Relaxed structures: AlN/Al0.875Ga0.125N on Al0.9375Ga0.0625N(0001)

Each layer is strained to the substrate's lattice, and an alloy is one quasirandom cell.

Bulk Al0.875Ga0.125N, strained in its (0001) plane (Al0.875Ga0.125N), relaxed in r2SCAN+rVV10:
{"group": "Cm", "cell": {"a": 10.763, "b": 6.214, "c": 10.009, "beta": 90.0}, "sites": [["Al", "2a", 0.1664, 0, 0.6279], ["Al", "2a", 0.1667, 0.5, 0.1265], ["Al", "2a", 0.1669, 0.5, 0.6264], ["Al", "2a", 0.3332, 0.5, 0.8764], ["Al", "2a", 0.3333, 0.5, 0.3765], ["Al", "2a", 0.3341, 0, 0.8755], ["Al", "4b", 0.0831, 0.2513, 0.8752], ["Al", "4b", 0.0832, 0.2504, 0.3776], ["Al", "4b", 0.4167, 0.2507, 0.6275], ["Al", "4b", 0.4169, 0.2511, 0.1253], ["Ga", "2a", 0.1659, 0, 0.1244], ["Ga", "2a", 0.3336, 0, 0.377], ["N", "2a", 0.163, 0, 0.4383], ["N", "2a", 0.1665, 0, 0.9294], ["N", "2a", 0.1666, 0.5, 0.9365], ["N", "2a", 0.167, 0.5, 0.4365], ["N", "2a", 0.333, 0.5, 0.6871], ["N", "2a", 0.3334, 0.5, 0.1859], ["N", "2a", 0.3337, 0, 0.6857], ["N", "2a", 0.3368, 0, 0.1822], ["N", "4b", 0.0814, 0.2555, 0.1881], ["N", "4b", 0.0834, 0.2509, 0.6861], ["N", "4b", 0.4169, 0.2504, 0.9355], ["N", "4b", 0.4184, 0.256, 0.4387]]}

A superlattice of the two layers (46 Al, 2 Ga and 48 N atoms), relaxed in r2SCAN:
96
Lattice="6.214 0 0 -3.107 5.3815 0 0 0 29.9093" pbc="T T T"
N 1.554 0.896 0.632
N 4.66 0.897 0.627
N -0.001 3.588 0.631
N 3.108 3.588 0.631
Al -0.001 1.793 1.219
Al 3.108 1.793 1.219
Al -1.554 4.484 1.221
Al 1.553 4.485 1.219
N 0 1.794 3.117
N 3.107 1.794 3.117
N -1.553 4.484 3.118
N 1.553 4.485 3.117
Al 1.553 0.897 3.705
Al 4.66 0.897 3.706
Al 0 3.587 3.706
Al 3.107 3.587 3.706
N 1.554 0.897 5.603
N 4.66 0.897 5.603
N 0 3.588 5.603
N 3.107 3.588 5.603
Al 0 1.794 6.191
Al 3.107 1.794 6.191
Al -1.554 4.485 6.191
Al 1.553 4.485 6.191
N 0 1.794 8.088
N 3.107 1.794 8.088
N -1.553 4.485 8.088
N 1.554 4.485 8.088
Al 1.554 0.897 8.676
Al 4.66 0.897 8.675
Al 0 3.588 8.676
Al 3.107 3.588 8.676
N 1.553 0.897 10.573
N 4.66 0.897 10.572
N 0 3.588 10.572
N 3.107 3.588 10.572
Al 0 1.794 11.161
Al 3.107 1.794 11.161
Al -1.554 4.484 11.161
Al 1.554 4.485 11.161
N -0.001 1.794 13.058
N 3.108 1.794 13.058
N -1.554 4.484 13.058
N 1.554 4.485 13.058
Al 1.554 0.897 13.645
Al 4.66 0.897 13.647
Al 0 3.588 13.647
Al 3.107 3.588 13.647
N 1.554 0.897 15.541
N 4.66 0.896 15.546
N 0 3.588 15.544
N 3.107 3.588 15.544
Al 0.001 1.793 16.133
Al 3.106 1.793 16.133
Al -1.554 4.486 16.131
Al 1.554 4.485 16.136
N 0.002 1.792 18.03
N 3.105 1.792 18.03
N -1.553 4.487 18.026
N 1.554 4.485 18.038
Al 1.553 0.895 18.625
Al 4.66 0.9 18.621
Al -0.004 3.587 18.617
Al 3.111 3.587 18.617
N 1.554 0.894 20.531
N 4.66 0.936 20.52
N -0.037 3.569 20.511
N 3.144 3.569 20.511
Al 0.004 1.795 21.122
Al 3.103 1.795 21.122
Al -1.554 4.485 21.131
Ga 1.554 4.481 21.132
N 0.035 1.815 23.022
N 3.072 1.815 23.022
N -1.554 4.485 23.044
N 1.554 4.446 23.085
Al 1.553 0.897 23.64
Ga 4.66 0.906 23.656
Al -0.008 3.585 23.652
Al 3.115 3.585 23.652
N 1.554 0.897 25.547
N 4.66 0.9 25.614
N -0.003 3.585 25.554
N 3.11 3.585 25.554
Al -1.554 4.485 26.147
Al 0.006 1.796 26.158
Al 3.101 1.796 26.158
Al 1.553 4.477 26.151
N -1.554 4.485 28.048
N 0.004 1.795 28.055
N 3.103 1.795 28.055
N 1.554 4.481 28.051
Al 1.554 0.896 28.646
Al 4.66 0.896 28.636
Al 0 3.588 28.643
Al 3.107 3.588 28.643

A superlattice of the two layers (45 Al, 3 Ga and 48 N atoms), relaxed in r2SCAN:
96
Lattice="6.214 0 0 -3.107 5.3815 0 0 0 29.9093" pbc="T T T"
N -0.001 1.794 0.626
N 3.108 1.794 0.626
N -1.554 4.484 0.627
N 1.554 4.485 0.684
Al 1.554 0.897 1.216
Al 4.66 0.904 1.228
Al -0.006 3.584 1.228
Al 3.113 3.584 1.228
N 1.553 0.897 3.117
N 4.66 0.9 3.123
N -0.003 3.586 3.123
N 3.11 3.586 3.123
Al 0.001 1.793 3.71
Al 3.106 1.793 3.71
Al -1.554 4.485 3.709
Al 1.553 4.484 3.703
N 0.001 1.793 5.605
N 3.106 1.793 5.605
N -1.554 4.485 5.605
N 1.553 4.484 5.601
Al 1.554 0.897 6.192
Al 4.66 0.896 6.189
Al 0 3.588 6.189
Al 3.107 3.588 6.189
N 1.553 0.897 8.087
N 4.66 0.897 8.085
N 0 3.588 8.085
N 3.107 3.588 8.085
Al 0 1.794 8.671
Al 3.107 1.794 8.671
Al -1.554 4.484 8.672
Al 1.553 4.484 8.672
N -0.001 1.794 10.567
N 3.108 1.794 10.567
N -1.553 4.484 10.567
N 1.554 4.485 10.567
Al 1.554 0.897 11.153
Al 4.66 0.897 11.155
Al 0 3.588 11.155
Al 3.107 3.588 11.155
N 1.554 0.897 13.047
N 4.66 0.896 13.051
N 0.001 3.588 13.051
N 3.106 3.588 13.051
Al 0.001 1.793 13.638
Al 3.106 1.793 13.638
Al -1.554 4.486 13.636
Al 1.554 4.485 13.642
N 0.002 1.792 15.533
N 3.105 1.792 15.533
N -1.554 4.487 15.529
N 1.554 4.485 15.541
Al 1.554 0.895 16.128
Al 4.66 0.9 16.124
Al -0.004 3.587 16.12
Al 3.111 3.587 16.12
N 1.553 0.894 18.031
N 4.66 0.936 18.02
N -0.037 3.569 18.011
N 3.144 3.569 18.011
Al 0.004 1.795 18.622
Al 3.103 1.795 18.622
Al -1.554 4.485 18.631
Ga 1.554 4.481 18.631
N 0.034 1.815 20.52
N 3.073 1.815 20.52
N -1.553 4.484 20.541
N 1.554 4.446 20.582
Al 1.554 0.897 21.135
Al -0.007 3.585 21.15
Al 3.114 3.585 21.15
Ga 4.66 0.906 21.155
N 1.554 0.897 23.038
N 4.66 0.899 23.11
N -0.002 3.585 23.05
N 3.109 3.585 23.05
Al -1.553 4.487 23.64
Al 1.553 4.477 23.65
Al 0.008 1.796 23.652
Al 3.099 1.796 23.652
N 0.006 1.794 25.545
N 3.101 1.794 25.545
N -1.553 4.488 25.538
N 1.554 4.481 25.55
Al 1.554 0.896 26.142
Al 4.661 0.9 26.123
Al -0.003 3.586 26.131
Al 3.11 3.586 26.131
N 1.554 0.896 28.046
N 4.66 0.937 28.019
N -0.035 3.568 28.023
N 3.142 3.568 28.023
Al 0 1.793 28.633
Al 3.107 1.793 28.633
Al -1.554 4.485 28.636
Ga 1.554 4.485 28.638
